Relaxed structures: I4/mcm SrS2(112) on C2/m Al2O3(100)

1 cell of SrS2(112) on 3 of Al2O3(100), with [11-1] along [001]; the film is strained by +0.9% and −2.6% in the plane and +1.0% along its normal. The learned potential PET-MAD placed the film on the substrate, for up to three pairs of terminations. DFT then relaxed up to 6 Å on each side of the interface, with the rest of the substrate held and the rest of the film rigid, and the same atoms of each slab alone.

The interface (48 Al, 72 O, 28 S and 14 Sr atoms), relaxed in r2SCAN+rVV10:
162
Lattice="0 5.6097 0 -8.7086 0 0 0 0 56" pbc="T T F"
O -7.257 1.139 7.207
O -4.354 1.139 7.207
O -1.451 1.139 7.207
O -7.258 4.311 7.231
O -4.355 4.311 7.231
O -1.452 4.311 7.231
Al -5.805 5.534 7.465
Al -2.902 5.534 7.465
Al 0 5.534 7.465
Al -7.256 2.719 8.045
Al -4.354 2.719 8.045
Al -1.451 2.719 8.045
O -5.805 2.703 9.06
O -2.902 2.703 9.06
O 0.001 2.703 9.06
O -5.805 5.559 9.284
O -2.902 5.559 9.284
O 0.001 5.559 9.284
Al -7.256 5.522 10.251
Al -4.354 5.522 10.251
Al -1.451 5.522 10.251
Al -5.805 2.798 10.942
Al -2.902 2.798 10.942
Al 0.001 2.798 10.942
O -7.256 3.965 11.034
O -4.354 3.965 11.034
O -1.451 3.965 11.034
O -7.256 1.454 11.14
O -4.353 1.454 11.14
O -1.451 1.454 11.14
O -5.806 2.636 12.888
O -2.903 2.636 12.888
O 0 2.636 12.888
O -5.806 0.106 13.016
O -2.903 0.106 13.016
O 0 0.106 13.016
Al -7.257 1.284 13.058
Al -4.354 1.284 13.058
Al -1.451 1.284 13.058
Al -5.806 4.162 13.826
Al -2.903 4.162 13.826
Al 0 4.162 13.826
O -7.257 4.113 14.807
O -4.354 4.113 14.807
O -1.451 4.113 14.807
O -7.257 1.406 14.916
O -4.354 1.406 14.916
O -1.451 1.406 14.916
Al -5.806 1.357 15.898
Al -2.903 1.357 15.898
Al 0 1.357 15.898
Al -7.257 4.235 16.666
Al -4.354 4.235 16.666
Al -1.451 4.235 16.666
O -5.806 5.413 16.708
O -2.903 5.413 16.708
O 0 5.413 16.708
O -5.806 2.883 16.836
O -2.903 2.883 16.836
O 0 2.883 16.836
O -7.257 4.061 18.589
O -4.354 4.061 18.589
O -1.451 4.061 18.589
O -7.257 1.531 18.718
O -4.354 1.531 18.718
O -1.451 1.531 18.718
Al -5.806 2.709 18.759
Al -2.903 2.709 18.759
Al 0 2.709 18.759
Al -7.257 5.587 19.528
Al -4.354 5.587 19.528
Al -1.451 5.587 19.528
O -5.806 5.538 20.509
O -2.903 5.538 20.509
O 0 5.538 20.509
O -5.806 2.831 20.618
O -2.903 2.831 20.618
O 0 2.831 20.618
Al -7.257 2.782 21.6
Al -4.354 2.782 21.6
Al -1.451 2.782 21.6
Al -5.806 0.05 22.368
Al -2.903 0.05 22.368
Al 0 0.05 22.368
O -7.257 1.228 22.41
O -4.354 1.228 22.41
O -1.451 1.228 22.41
O -7.257 4.308 22.538
O -4.354 4.308 22.538
O -1.451 4.308 22.538
O -5.806 5.482 24.296
O -2.895 5.489 24.304
O -0.008 5.489 24.304
O -5.805 2.94 24.413
O -2.895 2.944 24.418
O -0.008 2.944 24.418
Al -7.258 4.12 24.455
Al -4.353 4.12 24.455
Al -1.451 4.128 24.459
Al -5.805 1.394 25.249
Al -2.893 1.403 25.261
Al -0.009 1.403 25.261
O -7.262 1.372 26.231
O -4.349 1.372 26.231
O -1.451 1.378 26.28
O -7.26 4.233 26.298
O -4.351 4.233 26.298
O -1.451 4.237 26.326
Al -8.7 4.221 27.286
Al -5.805 4.191 27.272
Al -2.91 4.221 27.286
Al -7.231 1.374 28.11
Al -4.38 1.374 28.11
O -5.805 0.109 28.152
Al -1.451 1.385 28.181
O -8.644 2.706 28.219
O -5.805 2.673 28.189
O -2.966 2.706 28.219
O -8.686 0.103 28.273
O -2.924 0.102 28.273
S -1.45 1.877 30.513
Sr -7.996 3.973 30.601
Sr -3.614 3.972 30.601
S -6.863 1.245 30.725
S -4.747 1.244 30.725
S -1.452 0.165 31.671
S -5.805 4.34 32.785
Sr -7.966 0.716 33.64
Sr -3.644 0.719 33.641
S -2.511 3.502 33.642
S -0.393 3.499 33.646
S -5.805 2.817 34.249
S -1.447 1.153 35.787
S -6.862 0.365 36.495
S -4.754 0.392 36.501
Sr -7.987 3.179 36.502
Sr -3.627 3.191 36.495
S -1.46 5.215 37.211
S -5.801 3.616 38.675
Sr -7.982 0.044 39.383
Sr -3.633 0.032 39.39
S -2.508 2.828 39.384
S -0.4 2.855 39.39
S -5.814 2.068 40.1
S -1.447 0.469 41.564
Sr -7.987 2.495 42.279
Sr -3.627 2.507 42.272
S -6.862 5.29 42.273
S -4.754 5.318 42.279
S -1.46 4.531 42.989
S -5.809 2.925 44.429
S -2.509 2.121 45.151
S -0.405 2.116 45.154
Sr -7.974 4.933 45.172
Sr -3.648 4.937 45.171
S -5.809 1.392 45.876
S -1.457 5.257 47.383
Sr -8.039 1.851 47.961
Sr -3.586 1.853 47.958
S -6.871 4.626 48.06
S -4.756 4.626 48.055
S -1.456 3.716 48.821

The strained slab of I4/mcm SrS2(112) alone (28 S and 14 Sr atoms), relaxed in r2SCAN+rVV10:
42
Lattice="0 5.6097 0 -8.7086 0 0 0 0 32" pbc="T T F"
S -1.449 2.003 6.588
S -6.865 1.086 7.345
S -4.744 1.085 7.349
Sr -8.026 3.857 7.428
Sr -3.584 3.856 7.426
S -1.451 0.432 8.008
S -5.803 4.309 9.504
Sr -7.966 0.769 10.206
Sr -3.64 0.771 10.208
S -2.503 3.586 10.236
S -0.396 3.583 10.24
S -5.804 2.782 10.958
S -1.445 1.175 12.4
S -6.86 0.386 13.109
S -4.752 0.414 13.114
Sr -7.985 3.201 13.115
Sr -3.625 3.213 13.108
S -1.457 5.236 13.824
S -5.799 3.638 15.289
Sr -7.979 0.066 15.996
Sr -3.631 0.054 16.003
S -2.505 2.849 15.997
S -0.397 2.877 16.003
S -5.811 2.09 16.713
S -1.445 0.491 18.177
Sr -7.985 2.517 18.892
Sr -3.625 2.529 18.885
S -6.86 5.312 18.886
S -4.752 5.34 18.892
S -1.457 4.552 19.602
S -5.806 2.947 21.042
S -2.506 2.143 21.765
S -0.403 2.137 21.767
Sr -7.971 4.954 21.786
Sr -3.645 4.959 21.784
S -5.807 1.414 22.489
S -1.455 5.278 23.997
Sr -8.037 1.873 24.574
Sr -3.583 1.875 24.571
S -6.868 4.647 24.673
S -4.754 4.647 24.669
S -1.454 3.737 25.434
